Relaxed surfaces of UPt3 (Pm-3m)

Miller indices refer to the conventional cell with roughly a = 4.1 Å. A slab's termination, or an adsorbate's site, needn't be the most stable one. Unless it was free, the lattice is the bulk crystal's, which may come from another functional.

A (111) slab (9 Pt and 3 U atoms, net moment 4.9 μB), relaxed in RPBE:
12
Lattice="5.9309 0 0 2.9654 5.1363 0 0 0 20.2626" pbc="T T F"
U 5.931 3.424 7.629
Pt 1.53 0.883 7.802
Pt 4.401 0.883 7.802
Pt 2.965 3.37 7.802
U 2.965 1.712 10.131
Pt 5.931 1.712 10.131
Pt 4.448 4.28 10.131
Pt 7.414 4.28 10.131
Pt 2.965 0.055 12.461
Pt 1.53 2.541 12.461
Pt 4.401 2.541 12.461
U 0 0 12.634

A (111) slab with H added as an adsorbate (1 H, 9 Pt and 3 U atoms, net moment 1.1 μB), relaxed in RPBE with the first 8 atoms held:
13
Lattice="5.9309 0 0 2.9654 5.1363 0 0 0 20.2626" pbc="T T F"
U 5.931 3.424 6.379
Pt 1.53 0.883 6.552
Pt 4.401 0.883 6.552
Pt 2.965 3.37 6.552
U 2.965 1.712 8.881
Pt 5.931 1.712 8.881
Pt 4.448 4.28 8.881
Pt 7.414 4.28 8.881
Pt 3.024 0.071 11.194
Pt 1.576 2.572 11.195
Pt 4.59 2.646 11.288
U 0.044 0.024 11.386
H 4.356 2.518 12.858

A (111) slab with H added as an adsorbate (1 H, 9 Pt and 3 U atoms, net moment 3.2 μB), relaxed in RPBE with the first 8 atoms held:
13
Lattice="5.9309 0 0 2.9654 5.1363 0 0 0 20.2626" pbc="T T F"
U 5.931 3.424 6.379
Pt 1.53 0.883 6.552
Pt 4.401 0.883 6.552
Pt 2.965 3.37 6.552
U 2.965 1.712 8.881
Pt 5.931 1.712 8.881
Pt 4.448 4.28 8.881
Pt 7.414 4.28 8.881
Pt 5.928 5.122 11.197
Pt 1.48 2.528 11.267
Pt 4.449 2.522 11.27
U 5.933 0.014 11.366
H 2.96 2.684 12.296

A (111) slab with H added as an adsorbate (1 H, 9 Pt and 3 U atoms, net moment 5.6 μB), relaxed in RPBE with the first 8 atoms held:
13
Lattice="5.9309 0 0 2.9654 5.1363 0 0 0 20.2626" pbc="T T F"
U 5.931 3.424 6.379
Pt 1.53 0.883 6.552
Pt 4.401 0.883 6.552
Pt 2.965 3.37 6.552
U 2.965 1.712 8.881
Pt 5.931 1.712 8.881
Pt 4.448 4.28 8.881
Pt 7.414 4.28 8.881
Pt 2.965 0.01 11.264
Pt 1.491 2.563 11.264
Pt 4.44 2.563 11.264
U 0 0 11.366
H 2.965 1.712 12.135

A (111) slab with CO added as an adsorbate (1 C, 1 O, 9 Pt and 3 U atoms, net moment 5.9 μB), relaxed in RPBE with the first 8 atoms held:
14
Lattice="5.9309 0 0 2.9654 5.1363 0 0 0 20.2626" pbc="T T F"
U 5.931 3.424 6.379
Pt 1.53 0.883 6.552
Pt 4.401 0.883 6.552
Pt 2.965 3.37 6.552
U 2.965 1.712 8.881
Pt 5.931 1.712 8.881
Pt 4.448 4.28 8.881
Pt 7.414 4.28 8.881
Pt 7.375 2.591 11.183
Pt 2.964 0.003 11.334
Pt 4.445 2.567 11.335
U 3.007 5.112 11.361
C 3.662 1.309 12.777
O 3.601 1.345 13.967

A (111) slab with CO added as an adsorbate (1 C, 1 O, 9 Pt and 3 U atoms, net moment 6 μB), relaxed in RPBE with the first 8 atoms held:
14
Lattice="5.9309 0 0 2.9654 5.1363 0 0 0 20.2626" pbc="T T F"
U 5.931 3.424 6.379
Pt 1.53 0.883 6.552
Pt 4.401 0.883 6.552
Pt 2.965 3.37 6.552
U 2.965 1.712 8.881
Pt 5.931 1.712 8.881
Pt 4.448 4.28 8.881
Pt 7.414 4.28 8.881
Pt 2.965 0.011 11.314
Pt 1.492 2.563 11.314
Pt 4.439 2.563 11.314
U 0 0 11.364
C 2.965 1.712 12.657
O 2.965 1.712 13.859

A (111) slab with CO added as an adsorbate (1 C, 1 O, 9 Pt and 3 U atoms, net moment 5 μB), relaxed in RPBE with the first 8 atoms held:
14
Lattice="5.9309 0 0 2.9654 5.1363 0 0 0 20.2626" pbc="T T F"
U 5.931 3.424 6.379
Pt 1.53 0.883 6.552
Pt 4.401 0.883 6.552
Pt 2.965 3.37 6.552
U 2.965 1.712 8.881
Pt 5.931 1.712 8.881
Pt 4.448 4.28 8.881
Pt 7.414 4.28 8.881
Pt 2.965 0.155 11.164
Pt 4.446 2.688 11.275
Pt 7.416 2.688 11.275
U 5.931 0.06 11.399
C 5.931 2.141 12.917
O 5.931 2.637 13.99
